Relaxed point defects in Mg4Te3Se (P-4m2)

Each is one defect in a periodic cell, named by the atoms that it adds and removes. Nearby atoms may have rearranged, and its site needn't be the most stable one. Unless it was free, the lattice is the bulk crystal's, which may come from another functional.

One interstitial H atom (HMg24Se6Te18, charge +1), relaxed in r2SCAN+rVV10:
49
Lattice="-8.9522 4.4761 0 -8.9522 -8.9522 0 4.4761 0 12.5332" pbc="T T T"
Te -8.925 -4.483 0.019
Te -4.475 0.005 0.01
Te -0.054 0.016 0.004
Mg -4.451 -2.254 1.617
Mg -13.448 -2.24 1.592
Mg -8.943 -2.227 1.631
Mg -8.944 2.239 1.617
Mg -4.449 2.25 1.63
Mg -8.958 -6.715 1.659
Te -11.212 -2.224 3.223
Te -6.689 -2.241 3.24
Te -6.696 2.222 3.248
Te -11.185 -6.699 3.313
Te -6.712 -6.712 3.283
Te -2.22 -2.227 3.273
Mg -15.506 -4.493 4.829
Mg -6.656 -4.454 4.878
Mg -11.216 -4.425 4.877
Mg -11.22 -0.007 4.865
Mg -6.702 -0.02 4.869
Mg -2.394 0.002 4.872
Se 0.026 -0.337 6.089
Se -8.941 -4.293 6.155
Se -8.961 -0.029 6.163
Se -13.395 -4.459 6.286
Se -4.463 -4.463 6.254
Se -4.524 -0.004 6.293
H 0.123 0.571 7.259
Mg -4.452 -6.679 7.584
Mg -4.495 -2.251 7.62
Mg -8.955 -2.137 7.596
Mg -4.507 2.249 7.585
Mg -0.007 -2.468 7.679
Mg -8.978 -5.856 8.083
Te -6.698 -6.73 9.229
Te -11.189 -2.254 9.239
Te -6.734 -2.276 9.245
Te -2.254 -2.242 9.243
Te -6.714 2.22 9.246
Te -2.289 2.227 9.256
Mg -11.258 -4.468 10.925
Mg -6.668 -4.488 10.929
Mg -2.238 -4.486 10.884
Mg -6.699 -0.033 10.884
Mg -2.214 -0.03 10.911
Mg 2.196 -0.029 10.89
Te -8.966 -4.49 12.49
Te -8.945 -0.001 12.499
Te -4.464 0.003 12.514

One interstitial H atom (HMg48Se12Te36, charge -1), relaxed in r2SCAN+rVV10:
97
Lattice="-8.9522 0 12.5332 -4.4761 8.9522 -12.5332 -4.4761 -8.9522 -12.5332" pbc="T T T"
Mg -11.214 -0.001 -20.133
Se -9.007 -0.048 -18.797
H -6.718 2.225 -18.777
Mg -8.561 2.228 -17.606
Mg -8.963 -2.252 -17.454
Te -11.014 2.23 -15.933
Te -11.201 -2.253 -15.815
Te -6.728 -2.226 -15.808
Te -6.711 2.228 -15.54
Mg -6.739 -4.467 -14.179
Mg -15.664 -0.001 -14.17
Mg -11.167 0.042 -14.243
Mg -6.716 -0.068 -14.051
Mg -6.698 4.526 -14.059
Te -4.496 -4.442 -12.553
Te -13.394 -0.029 -12.573
Te -4.498 8.919 -12.55
Te -8.978 -4.485 -12.529
Te -9 -0.024 -12.486
Te -8.986 4.489 -12.496
Mg -4.543 -6.713 -10.966
Mg -13.379 2.241 -10.98
Mg -8.98 -6.717 -10.872
Mg -8.976 -2.263 -10.856
Mg -8.956 2.236 -10.871
Mg -4.468 2.236 -10.863
Mg -8.976 6.726 -10.865
Mg -4.412 -2.27 -10.797
Mg -13.501 -2.223 -10.84
Mg -4.409 6.744 -10.796
Te -15.672 2.243 -9.487
Te -6.729 -6.714 -9.246
Te -11.218 -2.257 -9.236
Te -6.721 -2.243 -9.236
Te -11.205 2.238 -9.244
Te -6.717 2.236 -9.234
Te -6.725 6.713 -9.242
Te -15.658 -2.068 -9.106
Mg -11.206 -4.482 -7.587
Mg -6.731 -4.481 -7.591
Mg -11.182 -0.006 -7.607
Mg -6.717 -0.005 -7.595
Mg -11.188 4.479 -7.604
Mg -6.72 4.477 -7.598
Mg -15.665 0.384 -7.429
Se -4.522 -4.438 -6.254
Se -13.38 -0.052 -6.258
Se -8.953 0.003 -6.254
Se -4.479 0.008 -6.255
Se -13.386 4.52 -6.252
Se -8.955 4.471 -6.255
Se -4.481 4.463 -6.259
Se -13.443 -4.489 -6.248
Se -8.968 -4.484 -6.248
Mg -13.83 2.23 -5.086
Mg -8.876 -6.718 -4.878
Mg -13.436 -2.251 -4.912
Mg -8.965 -2.238 -4.912
Mg -4.482 -2.23 -4.914
Mg -9.048 2.237 -4.882
Mg -4.505 2.237 -4.902
Mg -8.965 6.711 -4.914
Te -11.379 2.238 -3.389
Te -11.165 -6.713 -3.282
Te -2.247 -2.258 -3.27
Te -11.2 -2.232 -3.271
Te -6.724 -2.23 -3.28
Te -6.766 2.235 -3.272
Te -2.252 2.234 -3.272
Te -11.197 6.709 -3.27
Mg -6.68 -4.53 -1.715
Mg -11.235 0.061 -1.687
Mg -11.224 4.415 -1.686
Mg -11.183 -4.473 -1.637
Mg -6.765 -0.006 -1.622
Mg -2.263 -0.015 -1.643
Mg -6.761 4.476 -1.623
Te -8.909 -4.445 -0.045
Te -9.011 -0.007 0.013
Te -4.504 0.004 0.004
Te -9.004 4.485 0.016
Te -13.397 -0.037 0.075
Te -13.385 4.509 0.076
Mg -9.023 -2.253 1.688
Mg -8.987 2.237 1.652
Te -6.741 -2.225 3.293
Te -11.196 2.239 3.329
Te -6.742 2.237 3.297
Te -11.18 -2.4 3.423
Mg -11.195 -0.057 4.911
Mg -6.731 0.001 4.942
Mg -11.196 4.538 4.908
Mg -11.189 -4.838 5.09
Se -8.965 0.009 6.286
Se -4.495 0.003 6.282
Mg -8.958 -2.229 7.623
Mg -8.951 2.237 7.634

One interstitial H atom (HMg48Se12Te36, atomic moments summing to 0.6 μB), relaxed in r2SCAN+rVV10:
97
Lattice="-8.9522 0 12.5332 -4.4761 8.9522 -12.5332 -4.4761 -8.9522 -12.5332" pbc="T T T"
Mg -11.213 0.003 -20.142
Se -9.004 -0.052 -18.797
H -6.714 2.229 -18.736
Mg -8.478 2.234 -17.686
Mg -8.966 -2.262 -17.465
Te -10.939 2.233 -15.918
Te -11.199 -2.263 -15.824
Te -6.729 -2.232 -15.823
Te -6.704 2.239 -15.453
Mg -6.743 -4.473 -14.197
Mg -15.661 0 -14.181
Mg -11.148 0.016 -14.25
Mg -6.7 -0.128 -14.023
Mg -6.699 4.602 -14.018
Te -4.494 -4.449 -12.568
Te -13.384 -0.029 -12.589
Te -4.498 8.916 -12.57
Te -8.977 -4.486 -12.54
Te -8.996 -0.027 -12.48
Te -8.996 4.492 -12.479
Mg -4.537 -6.718 -10.981
Mg -13.366 2.239 -10.997
Mg -8.968 -6.717 -10.885
Mg -8.979 -2.276 -10.856
Mg -13.492 -2.221 -10.859
Mg -8.961 2.231 -10.863
Mg -4.472 2.236 -10.856
Mg -4.429 -2.298 -10.796
Mg -4.43 6.767 -10.796
Te -15.661 2.241 -9.484
Te -6.723 -6.716 -9.258
Te -11.224 -2.262 -9.239
Te -6.729 -2.241 -9.234
Te -11.209 2.235 -9.245
Te -6.722 2.237 -9.231
Te -6.732 6.714 -9.237
Te -15.655 -2.093 -9.125
Mg -11.206 -4.491 -7.592
Mg -6.736 -4.484 -7.608
Mg -11.195 -0.011 -7.618
Mg -6.728 -0.004 -7.598
Mg -11.194 4.482 -7.616
Mg -6.73 4.479 -7.597
Mg -15.673 0.315 -7.484
Se -8.962 -8.944 -6.251
Se -13.442 -4.493 -6.256
Se -8.962 -4.487 -6.251
Se -4.525 -4.431 -6.268
Se -13.394 -0.05 -6.258
Se -8.971 0.005 -6.258
Se -4.486 0.014 -6.269
Se -13.395 4.519 -6.259
Se -8.971 4.468 -6.254
Se -4.488 4.459 -6.267
Mg -13.913 2.234 -5.157
Mg -8.846 -6.717 -4.898
Mg -13.434 -2.259 -4.922
Mg -8.964 -2.239 -4.921
Mg -4.486 -2.219 -4.936
Mg -9.081 2.235 -4.906
Mg -4.52 2.236 -4.914
Mg -8.965 6.712 -4.918
Te -11.444 2.237 -3.363
Te -11.136 -6.715 -3.297
Te -2.252 -2.251 -3.291
Te -11.197 -2.238 -3.285
Te -6.72 -2.217 -3.296
Te -6.805 2.237 -3.285
Te -2.262 2.234 -3.29
Te -11.199 6.712 -3.284
Mg -6.667 -4.498 -1.726
Mg -11.24 0.025 -1.683
Mg -2.27 -0.013 -1.665
Mg -11.235 4.447 -1.686
Mg -11.181 -4.478 -1.649
Mg -6.764 -0.001 -1.632
Mg -6.762 4.472 -1.629
Te -8.902 -4.447 -0.058
Te -9.009 -0.007 0.006
Te -4.504 0.004 -0.008
Te -9.008 4.485 0.008
Te -13.385 -0.047 0.094
Te -13.382 4.517 0.091
Mg -8.986 2.239 1.643
Mg -9.012 -2.254 1.672
Mg -4.505 -2.207 1.675
Te -6.748 -2.218 3.296
Te -11.191 2.239 3.323
Te -6.734 2.238 3.28
Te -11.179 -2.379 3.404
Mg -11.195 -0.048 4.903
Mg -6.728 0.012 4.94
Mg -11.199 4.525 4.903
Mg -11.195 -4.788 5.044
Se -8.965 0.013 6.278
Mg -8.958 -2.223 7.611
Mg -8.95 2.236 7.626
